Relaxed structures from a DFT study of Si substituting for Mo at the coincidence interface of tetragonal MoSi2(110) with Ti(0001)

They can include metastable forms and reference structures, such as a clean host or a free molecule. Learned potentials proposed many of the starting structures, and made any amorphous part.

A periodic cell (Mo23Si49Ti36), relaxed in r2SCAN with the first 21 atoms held:
108
Lattice="9.0347 0 0 4.4959 7.8367 0 -0.3944 -0.2284 22.7739" pbc="T T T"
Ti 10.515 4.364 19.083
Ti 2.944 1.772 19.324
Ti 8.995 6.924 19.324
Ti 9.066 1.795 19.374
Ti 4.445 4.382 19.382
Ti 7.566 4.385 19.374
Ti 12.007 6.927 19.382
Ti 5.987 1.741 19.536
Ti 5.987 6.974 19.546
Si 1.507 1.673 21.552
Si 3.768 3.001 21.553
Si 8.192 3.019 21.574
Mo 10.505 4.358 21.635
Si 3.793 5.704 21.577
Si 8.194 5.726 21.552
Si 10.471 7.027 21.553
Mo 8.253 0.445 21.748
Mo 5.99 4.352 21.748
Mo 3.745 0.443 21.766
Si 5.981 1.738 21.974
Si 6.003 6.984 21.979
Si 9.789 3.944 1.076
Si 12.015 5.233 1.076
Si 3.039 0.034 1.234
Si 7.528 0.01 1.152
Si 5.234 1.306 1.232
Si 9.78 1.327 1.153
Mo 3.001 2.632 1.165
Mo 7.543 2.643 1.216
Si 5.252 3.94 1.152
Si 7.515 5.237 1.153
Mo 5.228 6.534 1.217
Mo 9.77 6.545 1.165
Si 1.886 1.989 3.42
Si 6.41 1.986 3.431
Si 4.111 3.282 3.42
Si 8.649 3.282 3.421
Mo 10.905 4.589 3.428
Si 4.121 5.893 3.437
Si 8.658 5.897 3.42
Si 6.362 7.191 3.446
Si 10.886 7.184 3.42
Mo 4.135 0.668 3.455
Mo 8.655 0.669 3.454
Mo 6.385 4.589 3.454
Si 5.242 1.309 5.649
Si 9.804 3.951 5.637
Si 3.023 0.024 5.712
Si 7.535 0.022 5.711
Si 0.739 1.32 5.71
Mo 3.003 2.627 5.705
Mo 7.523 2.63 5.699
Si 5.266 3.939 5.711
Si 2.977 5.23 5.7
Si 7.507 5.234 5.71
Mo 5.248 6.546 5.709
Mo 9.767 6.548 5.705
Si 6.337 1.942 7.821
Si 8.706 3.315 7.822
Mo 4.157 0.68 7.939
Mo 10.883 4.576 7.936
Si 4.161 5.915 7.917
Si 6.34 7.177 7.918
Mo 8.63 0.709 7.993
Si 1.875 1.982 8.016
Si 4.129 3.277 8.012
Mo 6.407 4.546 7.994
Si 8.647 5.89 8.016
Si 10.891 7.2 8.012
Si 7.513 2.624 9.716
Si 2.974 -0.006 9.944
Si 3.034 5.262 9.943
Mo 3.007 2.638 10.209
Mo 5.253 6.548 10.171
Mo 9.779 6.546 10.209
Si 0.859 1.226 10.552
Si 5.074 1.212 10.591
Si 5.172 4.036 10.551
Si 9.979 4.053 10.639
Si 7.485 5.384 10.551
Si 12.068 7.727 10.551
Ti 7.551 2.647 12.196
Ti 3.053 0.042 12.402
Ti 3.004 5.246 12.408
Ti 6.043 0.043 12.682
Ti -0.01 0.058 12.707
Ti 1.467 2.595 12.705
Ti 4.541 2.634 12.682
Ti 6.039 5.212 12.707
Ti 8.975 5.233 12.704
Ti 3.024 1.644 14.833
Ti 6.086 1.8 14.835
Ti 8.886 1.798 14.825
Ti 7.48 4.228 14.825
Ti 4.422 4.416 14.843
Ti 10.62 4.425 14.811
Ti 12.025 6.89 14.843
Ti 6.095 7.036 14.847
Ti 8.924 7.058 14.833
Ti 1.486 2.599 17.025
Ti 8.987 5.249 17.024
Ti 6.033 0.054 17.139
Ti 4.546 2.62 17.139
Ti 3.031 5.262 17.089
Ti 0.053 -0.014 17.15
Ti 2.951 -0.017 17.162
Ti 7.477 2.604 17.172
Ti 6.007 5.303 17.15

A periodic cell (Mo23Si49Ti36), relaxed in r2SCAN with the first 21 atoms held:
108
Lattice="9.0347 0 0 4.4959 7.8367 0 -0.3944 -0.2284 22.7739" pbc="T T T"
Ti 10.515 4.364 19.083
Ti 2.944 1.772 19.324
Ti 8.995 6.924 19.324
Ti 9.066 1.795 19.374
Ti 4.445 4.382 19.382
Ti 7.566 4.385 19.374
Ti 12.007 6.927 19.382
Ti 5.987 1.741 19.536
Ti 5.987 6.974 19.546
Si 1.507 1.673 21.552
Si 3.768 3.001 21.553
Si 8.192 3.019 21.574
Mo 10.505 4.358 21.635
Si 3.793 5.704 21.577
Si 8.194 5.726 21.552
Si 10.471 7.027 21.553
Mo 8.253 0.445 21.748
Mo 5.99 4.352 21.748
Mo 3.745 0.443 21.766
Si 5.981 1.738 21.974
Si 6.003 6.984 21.979
Si 7.526 0.008 1.145
Si 9.776 1.328 1.148
Si 5.249 3.939 1.145
Si 9.786 3.942 1.073
Si 7.513 5.234 1.148
Si 12.008 5.229 1.071
Si 3.04 0.035 1.22
Si 5.232 1.304 1.221
Mo 2.995 2.635 1.179
Mo 7.542 2.643 1.221
Mo 5.222 6.531 1.22
Mo 9.769 6.538 1.179
Mo 4.133 0.668 3.447
Si 1.873 1.988 3.413
Si 6.426 1.997 3.412
Si 4.109 3.284 3.41
Si 4.11 5.888 3.437
Si 8.649 5.888 3.413
Si 6.342 7.181 3.411
Si 10.886 7.182 3.41
Mo 8.648 0.667 3.455
Si 8.64 3.278 3.451
Mo 6.378 4.585 3.455
Mo 10.893 4.583 3.479
Si 5.311 1.349 5.536
Si 2.968 -0.008 5.579
Si 7.532 0.021 5.721
Si 0.716 1.324 5.712
Mo 3.02 2.578 5.745
Mo 7.505 2.621 5.727
Si 5.264 3.94 5.72
Si 9.767 3.932 5.707
Si 2.97 5.228 5.697
Si 7.497 5.216 5.713
Mo 5.239 6.542 5.679
Mo 9.732 6.589 5.743
Si 4.188 0.723 7.623
Mo 10.885 4.579 7.928
Si 4.15 5.914 7.914
Si 6.299 7.156 7.898
Mo 8.656 0.677 7.973
Si 1.817 2.043 8.017
Si 4.11 3.336 8.028
Mo 6.391 4.59 7.972
Si 8.668 5.82 8.018
Si 10.923 7.162 8.028
Si 6.42 1.994 8.081
Si 8.624 3.272 8.088
Si 3.126 0.081 9.785
Si 3.034 5.264 9.961
Mo 5.278 6.564 10.126
Mo 3.019 2.646 10.166
Mo 9.791 6.551 10.169
Mo 7.488 2.612 10.267
Si 0.838 1.256 10.442
Si 9.831 3.967 10.389
Si 7.498 5.352 10.444
Si 7.565 -0.056 10.454
Si 5.213 4.005 10.453
Si 5.178 1.271 10.551
Ti 3.04 0.034 12.289
Ti 3.036 5.263 12.388
Ti 0.039 0.084 12.645
Ti 1.457 2.61 12.599
Ti 6.085 5.241 12.646
Ti 8.983 5.216 12.598
Ti 6.07 0.098 12.655
Ti 4.603 2.63 12.654
Ti 7.545 2.642 12.826
Ti 3.024 1.669 14.757
Ti 4.477 4.407 14.812
Ti 10.597 4.412 14.751
Ti 12.046 6.941 14.811
Ti 6.093 7.035 14.803
Ti 8.945 7.043 14.758
Ti 6.023 1.763 14.933
Ti 9.008 1.757 14.907
Ti 7.505 4.353 14.906
Ti 1.52 2.614 17.038
Ti 9.017 5.269 17.038
Ti 2.973 -0.004 17.116
Ti 3.039 5.267 17.06
Ti 0.053 -0.024 17.162
Ti 6.036 0.034 17.153
Ti 4.531 2.632 17.154
Ti 7.483 2.608 17.215
Ti 5.999 5.308 17.163

A slab (Mo23Si49Ti36, net moment 8.5 μB), relaxed in r2SCAN with the first 21 atoms held:
108
Lattice="9.0347 0 0 4.4959 7.8367 0 0 0 33.43" pbc="T T F"
Ti 10.516 4.363 13.016
Ti 2.945 1.771 13.257
Ti 9.066 1.794 13.306
Ti 4.446 4.381 13.315
Ti 7.566 4.384 13.306
Ti 8.995 6.923 13.257
Ti 12.007 6.926 13.315
Ti 5.987 1.74 13.469
Ti 5.987 6.973 13.479
Si 1.507 1.672 15.484
Si 3.769 3 15.485
Si 8.193 3.018 15.507
Si 3.794 5.703 15.51
Si 8.194 5.725 15.484
Si 10.472 7.026 15.485
Mo 10.506 4.357 15.568
Mo 3.746 0.442 15.699
Mo 8.253 0.444 15.681
Mo 5.991 4.351 15.681
Si 5.982 1.737 15.907
Si 6.004 6.983 15.912
Si 6.958 3.576 4.9
Ti 8.833 5.09 6.344
Ti 4.737 2.721 6.367
Ti 6.029 0.039 6.473
Ti 9.047 0.025 6.516
Ti 10.527 2.639 6.452
Ti 5.988 5.304 6.46
Ti 3.01 0.064 6.697
Ti 11.98 5.258 6.737
Ti 7.581 2.538 6.977
Ti 9.126 6.868 8.648
Ti 3.048 1.934 8.661
Ti 4.625 4.266 8.715
Ti 10.32 4.286 8.659
Ti 12.013 7.163 8.724
Ti 5.83 1.627 8.81
Ti 9.236 1.627 8.789
Ti 7.446 4.517 8.804
Ti 5.88 6.898 8.756
Ti 3.015 5.255 10.896
Ti 2.977 -0.001 10.963
Ti 1.525 2.598 11.007
Ti 7.514 2.594 10.973
Ti 8.989 5.276 10.999
Ti 6.011 0.044 11.118
Ti 4.55 2.629 11.107
Ti 5.989 5.307 11.127
Ti 4.549 7.809 11.137
Si 9.393 3.713 17.788
Si 11.621 5.003 17.791
Si 4.844 1.078 17.945
Si 9.386 1.099 17.863
Mo 2.608 2.402 17.864
Mo 7.15 2.413 17.921
Si 4.858 3.71 17.864
Si 7.122 5.008 17.863
Mo 4.832 6.304 17.919
Mo 9.375 6.316 17.864
Si 7.14 7.641 17.949
Si 11.63 7.617 17.863
Mo 8.263 0.435 20.147
Si 1.489 1.76 20.126
Si 3.719 3.052 20.126
Mo 5.987 4.363 20.147
Mo 10.507 4.358 20.137
Si 8.262 5.665 20.126
Si 10.492 6.957 20.126
Mo 3.744 0.441 20.167
Si 6.017 1.757 20.163
Si 8.252 3.052 20.153
Si 3.727 5.664 20.152
Si 5.967 6.961 20.164
Si 4.873 1.095 22.432
Si 9.377 1.094 22.399
Mo 2.608 2.399 22.403
Mo 7.128 2.401 22.397
Si 4.873 3.706 22.399
Si 9.384 3.708 22.417
Si 7.114 5.002 22.399
Si 11.619 5.002 22.398
Mo 4.853 6.316 22.424
Mo 9.373 6.318 22.403
Si 7.121 7.629 22.413
Si 11.633 7.632 22.399
Mo 8.258 0.443 24.648
Mo 5.992 4.355 24.647
Mo 3.762 0.452 24.666
Si 1.493 1.754 24.673
Si 6.043 1.773 24.736
Si 3.721 3.045 24.673
Si 8.21 3.028 24.733
Mo 10.487 4.347 24.665
Si 3.737 5.67 24.695
Si 8.259 5.673 24.673
Si 5.972 6.964 24.696
Si 10.488 6.962 24.673
Mo 2.607 2.399 26.827
Mo 4.856 6.316 26.832
Mo 9.374 6.318 26.827
Si 4.842 1.078 26.929
Si 9.379 1.058 26.879
Si 4.872 3.739 26.878
Si 9.408 3.722 26.929
Si 7.085 5.02 26.878
Si 11.591 4.985 26.948
Si 7.155 7.649 26.949
Si 11.663 7.613 26.879

A slab (Mo24Si48Ti36, net moment 10.1 μB), relaxed in r2SCAN with the first 21 atoms held:
108
Lattice="9.0347 0 0 4.4959 7.8367 0 0 0 33.43" pbc="T T F"
Ti 10.516 4.363 13.016
Ti 2.945 1.771 13.257
Ti 9.066 1.794 13.306
Ti 4.446 4.381 13.315
Ti 7.566 4.384 13.306
Ti 8.995 6.923 13.257
Ti 12.007 6.926 13.315
Ti 5.987 1.74 13.469
Ti 5.987 6.973 13.479
Si 1.507 1.672 15.484
Si 3.769 3 15.485
Si 8.193 3.018 15.507
Si 3.794 5.703 15.51
Si 8.194 5.725 15.484
Si 10.472 7.026 15.485
Mo 10.506 4.357 15.568
Mo 3.746 0.442 15.699
Mo 8.253 0.444 15.681
Mo 5.991 4.351 15.681
Si 5.982 1.737 15.907
Si 6.004 6.983 15.912
Ti 6.019 0.015 6.515
Ti 9.028 0.008 6.519
Ti 4.502 2.621 6.508
Ti 10.521 2.61 6.522
Ti 6.001 5.235 6.526
Ti 9.004 5.242 6.514
Ti 3.004 0.009 6.587
Ti 7.513 2.626 6.588
Ti 12.036 5.239 6.595
Ti 5.962 1.733 8.713
Ti 9.031 1.713 8.697
Ti 3.015 1.788 8.692
Ti 4.545 4.318 8.7
Ti 10.472 4.34 8.663
Ti 7.492 4.396 8.696
Ti 5.945 6.954 8.718
Ti 9.043 6.971 8.691
Ti 12.008 7.037 8.699
Ti 10.519 2.596 10.987
Ti 3.023 5.258 10.98
Ti 8.982 5.252 10.988
Ti 6.023 0.055 11.09
Ti 4.541 2.614 11.089
Ti 7.48 2.609 11.093
Ti 6.002 5.296 11.103
Ti 4.536 7.824 11.102
Ti 7.438 7.817 11.061
Si 9.394 3.713 17.791
Si 11.621 5.003 17.791
Si 4.844 1.078 17.946
Si 9.387 1.099 17.863
Mo 2.608 2.402 17.864
Mo 7.149 2.413 17.922
Si 4.858 3.71 17.862
Si 7.123 5.008 17.863
Mo 4.833 6.305 17.922
Mo 9.376 6.316 17.864
Si 7.14 7.64 17.948
Si 11.629 7.617 17.863
Si 1.489 1.76 20.129
Si 3.72 3.052 20.129
Mo 10.508 4.359 20.135
Si 8.262 5.666 20.129
Si 10.493 6.957 20.129
Mo 3.743 0.441 20.165
Mo 8.261 0.44 20.151
Si 6.014 1.756 20.161
Si 8.255 3.054 20.151
Mo 5.991 4.359 20.151
Si 3.727 5.664 20.152
Si 5.968 6.962 20.161
Si 4.865 1.09 22.416
Si 9.38 1.09 22.405
Mo 2.608 2.399 22.405
Mo 7.128 2.401 22.409
Si 4.87 3.71 22.405
Si 9.392 3.712 22.402
Si 7.112 5.007 22.405
Si 11.624 5.005 22.402
Mo 4.854 6.316 22.41
Mo 9.374 6.318 22.405
Si 7.117 7.627 22.416
Si 11.636 7.628 22.405
Mo 3.743 0.44 24.655
Mo 8.261 0.44 24.653
Si 1.497 1.756 24.689
Si 6.016 1.757 24.692
Si 3.719 3.043 24.689
Si 8.238 3.044 24.691
Mo 5.991 4.359 24.653
Mo 10.508 4.359 24.653
Si 3.744 5.673 24.69
Si 8.263 5.674 24.689
Si 5.966 6.961 24.692
Si 10.485 6.961 24.689
Mo 2.608 2.399 26.845
Mo 7.127 2.4 26.847
Mo 4.856 6.317 26.847
Mo 9.374 6.317 26.845
Si 4.843 1.077 26.925
Si 9.361 1.077 26.922
Si 4.891 3.722 26.922
Si 9.409 3.722 26.924
Si 7.091 4.996 26.922
Si 11.607 4.995 26.924
Si 7.14 7.64 26.926
Si 11.657 7.639 26.922

A slab (Mo23Si49Ti36, net moment 10.1 μB), relaxed in r2SCAN with the first 21 atoms held:
108
Lattice="9.0347 0 0 4.4959 7.8367 0 0 0 33.43" pbc="T T F"
Ti 10.516 4.363 13.016
Ti 2.945 1.771 13.257
Ti 9.066 1.794 13.306
Ti 4.446 4.381 13.315
Ti 7.566 4.384 13.306
Ti 8.995 6.923 13.257
Ti 12.007 6.926 13.315
Ti 5.987 1.74 13.469
Ti 5.987 6.973 13.479
Si 1.507 1.672 15.484
Si 3.769 3 15.485
Si 8.193 3.018 15.507
Si 3.794 5.703 15.51
Si 8.194 5.725 15.484
Si 10.472 7.026 15.485
Mo 10.506 4.357 15.568
Mo 3.746 0.442 15.699
Mo 8.253 0.444 15.681
Mo 5.991 4.351 15.681
Si 5.982 1.737 15.907
Si 6.004 6.983 15.912
Ti 2.999 0.007 6.519
Ti 6.013 0.014 6.549
Ti 4.505 2.621 6.548
Ti 7.511 2.62 6.515
Ti 12.03 5.237 6.511
Ti 9.028 0.01 6.552
Ti 10.521 2.612 6.56
Ti 5.999 5.236 6.554
Ti 9.002 5.24 6.559
Ti 3.014 1.719 8.69
Ti 8.97 1.75 8.699
Ti 6.024 1.761 8.715
Ti 7.482 4.32 8.697
Ti 4.483 4.362 8.692
Ti 10.54 4.377 8.666
Ti 6.004 6.982 8.719
Ti 8.985 7.006 8.692
Ti 12.011 6.965 8.689
Ti 1.486 2.592 10.977
Ti 8.982 5.247 10.978
Ti 3.027 5.259 11.004
Ti 6.026 0.049 11.084
Ti 4.539 2.612 11.084
Ti 7.479 2.605 11.107
Ti 6.003 5.292 11.098
Ti 4.536 7.82 11.098
Ti 7.44 7.815 11.08
Si 9.396 3.715 17.784
Si 11.622 5.004 17.786
Si 4.841 1.077 17.941
Si 9.386 1.099 17.859
Mo 2.607 2.404 17.876
Mo 7.148 2.413 17.927
Si 4.858 3.711 17.859
Si 7.122 5.009 17.859
Mo 4.835 6.306 17.928
Mo 9.376 6.316 17.876
Si 7.14 7.641 17.945
Si 11.63 7.618 17.859
Si 1.491 1.761 20.127
Si 6.015 1.757 20.145
Si 3.718 3.054 20.126
Si 8.256 3.055 20.135
Mo 10.511 4.361 20.145
Si 8.263 5.668 20.127
Si 10.492 6.957 20.126
Mo 3.741 0.441 20.172
Mo 8.261 0.439 20.165
Mo 5.989 4.362 20.165
Si 3.728 5.666 20.151
Si 5.965 6.962 20.16
Si 4.851 1.084 22.386
Si 9.382 1.088 22.406
Mo 2.608 2.401 22.421
Mo 7.128 2.403 22.409
Si 4.868 3.715 22.406
Si 9.405 3.722 22.373
Si 7.11 5.012 22.406
Si 11.623 5.006 22.407
Mo 4.854 6.318 22.445
Mo 9.373 6.32 22.421
Si 7.117 7.629 22.421
Si 11.638 7.626 22.406
Si 5.982 1.74 24.569
Si 8.272 3.066 24.566
Mo 3.761 0.454 24.666
Mo 8.243 0.473 24.702
Si 1.5 1.751 24.701
Si 3.715 3.054 24.701
Mo 6.008 4.331 24.703
Mo 10.49 4.351 24.664
Si 3.739 5.673 24.694
Si 8.257 5.683 24.702
Si 5.97 6.966 24.695
Si 10.489 6.957 24.701
Si 7.126 2.404 26.687
Mo 2.607 2.403 26.848
Mo 4.855 6.321 26.83
Mo 9.373 6.321 26.848
Si 4.787 1.049 26.959
Si 9.453 0.991 26.994
Si 4.796 3.814 26.994
Si 9.463 3.757 26.958
Si 11.602 4.995 26.968
Si 7.059 5.124 26.996
Si 11.687 7.516 26.993
Si 7.144 7.646 26.969

A slab (Mo23Si49Ti36, net moment 8.1 μB), relaxed in r2SCAN with the first 21 atoms held:
108
Lattice="9.0347 0 0 4.4959 7.8367 0 0 0 33.43" pbc="T T F"
Ti 10.516 4.363 13.016
Ti 2.945 1.771 13.257
Ti 9.066 1.794 13.306
Ti 4.446 4.381 13.315
Ti 7.566 4.384 13.306
Ti 8.995 6.923 13.257
Ti 12.007 6.926 13.315
Ti 5.987 1.74 13.469
Ti 5.987 6.973 13.479
Si 1.507 1.672 15.484
Si 3.769 3 15.485
Si 8.193 3.018 15.507
Si 3.794 5.703 15.51
Si 8.194 5.725 15.484
Si 10.472 7.026 15.485
Mo 10.506 4.357 15.568
Mo 3.746 0.442 15.699
Mo 8.253 0.444 15.681
Mo 5.991 4.351 15.681
Si 5.982 1.737 15.907
Si 6.004 6.983 15.912
Si 7.958 4.542 5.271
Ti 7.361 2.397 6.447
Ti 10.128 2.75 6.447
Ti 5.789 5.128 6.436
Ti 5.794 0.039 6.542
Ti 2.952 5.031 6.542
Ti 7.456 7.425 6.456
Ti 0.059 0.016 6.728
Ti 4.381 2.56 6.744
Ti 9.338 5.429 7.081
Ti 2.709 1.555 8.548
Ti 7.393 4.25 8.574
Ti 11.824 6.864 8.62
Ti 6.085 1.704 8.796
Ti 8.923 1.844 8.802
Ti 10.748 4.146 8.84
Ti 4.522 4.437 8.816
Ti 6.098 6.809 8.768
Ti 8.979 7.256 8.931
Ti 8.92 5.168 10.851
Ti 1.509 2.528 11.02
Ti 4.398 2.505 10.963
Ti 12.051 5.336 11.04
Ti 4.479 7.752 10.992
Ti 2.867 0.025 11.112
Ti 6.128 0.085 11.137
Ti 7.41 2.694 11.118
Ti 6.065 5.262 11.107
Si 9.393 3.714 17.789
Si 11.621 5.003 17.792
Si 4.843 1.079 17.945
Si 9.385 1.1 17.864
Mo 2.607 2.403 17.864
Mo 7.149 2.415 17.92
Si 4.858 3.711 17.862
Si 7.122 5.008 17.865
Mo 4.832 6.305 17.918
Mo 9.375 6.317 17.863
Si 7.14 7.642 17.949
Si 11.629 7.618 17.864
Mo 8.262 0.436 20.147
Si 1.489 1.761 20.126
Si 3.719 3.052 20.126
Mo 5.987 4.364 20.146
Mo 10.506 4.359 20.138
Si 8.262 5.666 20.127
Si 10.492 6.958 20.126
Mo 3.744 0.442 20.167
Si 6.016 1.758 20.163
Si 8.251 3.052 20.153
Si 3.727 5.665 20.153
Si 5.967 6.962 20.164
Si 4.872 1.095 22.432
Si 9.376 1.095 22.399
Mo 2.608 2.4 22.403
Mo 7.127 2.402 22.397
Si 4.872 3.707 22.399
Si 9.384 3.709 22.417
Si 7.113 5.003 22.399
Si 11.619 5.003 22.398
Mo 4.853 6.317 22.424
Mo 9.373 6.319 22.403
Si 7.121 7.63 22.414
Si 11.633 7.633 22.399
Mo 8.258 0.444 24.647
Mo 5.992 4.356 24.647
Mo 3.762 0.453 24.667
Si 1.493 1.754 24.673
Si 6.043 1.773 24.736
Si 3.721 3.046 24.673
Si 8.21 3.029 24.733
Mo 10.487 4.347 24.665
Si 3.737 5.671 24.695
Si 8.258 5.673 24.673
Si 5.971 6.965 24.696
Si 10.487 6.963 24.673
Mo 2.607 2.4 26.827
Mo 4.855 6.318 26.832
Mo 9.373 6.318 26.827
Si 4.842 1.078 26.929
Si 9.378 1.06 26.879
Si 4.87 3.741 26.878
Si 9.408 3.722 26.929
Si 7.084 5.022 26.879
Si 11.59 4.986 26.948
Si 11.662 7.615 26.879
Si 7.155 7.65 26.949

A slab (Mo24Si48Ti36, net moment 10 μB), relaxed in r2SCAN with the first 21 atoms held:
108
Lattice="9.0347 0 0 4.4959 7.8367 0 0 0 33.43" pbc="T T F"
Ti 10.516 4.363 13.016
Ti 2.945 1.771 13.257
Ti 9.066 1.794 13.306
Ti 4.446 4.381 13.315
Ti 7.566 4.384 13.306
Ti 8.995 6.923 13.257
Ti 12.007 6.926 13.315
Ti 5.987 1.74 13.469
Ti 5.987 6.973 13.479
Si 1.507 1.672 15.484
Si 3.769 3 15.485
Si 8.193 3.018 15.507
Si 3.794 5.703 15.51
Si 8.194 5.725 15.484
Si 10.472 7.026 15.485
Mo 10.506 4.357 15.568
Mo 3.746 0.442 15.699
Mo 8.253 0.444 15.681
Mo 5.991 4.351 15.681
Si 5.982 1.737 15.907
Si 6.004 6.983 15.912
Ti 2.992 0.005 6.524
Ti 6.007 0.012 6.521
Ti 7.503 2.62 6.522
Ti 10.514 2.612 6.528
Ti 5.993 5.233 6.529
Ti 12.024 5.238 6.518
Ti 9.022 0.009 6.569
Ti 4.497 2.619 6.567
Ti 8.995 5.24 6.581
Ti 2.978 1.723 8.688
Ti 6.025 1.734 8.713
Ti 8.984 1.766 8.695
Ti 7.454 4.326 8.699
Ti 10.543 4.348 8.664
Ti 4.494 4.379 8.691
Ti 6.005 6.956 8.717
Ti 8.999 7.027 8.693
Ti 11.98 6.973 8.69
Ti 10.518 2.592 10.985
Ti 8.981 5.247 10.969
Ti 3.025 5.259 11.002
Ti 6.025 0.05 11.089
Ti 4.535 2.612 11.078
Ti 7.477 2.605 11.108
Ti 6 5.292 11.102
Ti 4.535 7.821 11.091
Ti 7.438 7.815 11.078
Si 9.394 3.714 17.791
Si 11.621 5.003 17.791
Si 4.844 1.078 17.946
Si 9.387 1.1 17.863
Mo 2.608 2.402 17.864
Mo 7.149 2.413 17.922
Si 4.858 3.71 17.862
Si 7.123 5.008 17.863
Mo 4.833 6.305 17.922
Mo 9.376 6.316 17.864
Si 7.14 7.641 17.948
Si 11.629 7.617 17.863
Si 1.489 1.76 20.129
Si 3.72 3.052 20.129
Mo 10.508 4.359 20.135
Si 8.262 5.666 20.13
Si 10.493 6.958 20.129
Mo 3.743 0.441 20.165
Mo 8.26 0.44 20.151
Si 6.014 1.756 20.161
Si 8.255 3.054 20.151
Mo 5.99 4.359 20.151
Si 3.726 5.664 20.152
Si 5.968 6.962 20.161
Si 4.865 1.091 22.416
Si 9.38 1.09 22.405
Mo 2.608 2.4 22.405
Mo 7.128 2.401 22.41
Si 4.87 3.711 22.405
Si 9.392 3.713 22.402
Si 7.112 5.007 22.405
Si 11.624 5.005 22.402
Mo 4.853 6.317 22.41
Mo 9.373 6.319 22.405
Si 7.116 7.627 22.416
Si 11.636 7.628 22.405
Mo 3.743 0.441 24.655
Mo 8.26 0.441 24.653
Si 1.497 1.757 24.689
Si 6.016 1.757 24.692
Si 3.719 3.044 24.689
Si 8.238 3.044 24.691
Mo 5.991 4.359 24.653
Mo 10.508 4.359 24.652
Si 3.743 5.674 24.69
Si 8.262 5.675 24.689
Si 5.966 6.961 24.692
Si 10.485 6.962 24.689
Mo 2.608 2.4 26.845
Mo 7.126 2.401 26.847
Mo 4.855 6.318 26.847
Mo 9.373 6.318 26.845
Si 4.842 1.078 26.925
Si 9.36 1.078 26.923
Si 4.891 3.722 26.923
Si 9.409 3.723 26.924
Si 7.09 4.996 26.923
Si 11.607 4.996 26.923
Si 7.139 7.641 26.925
Si 11.656 7.641 26.923
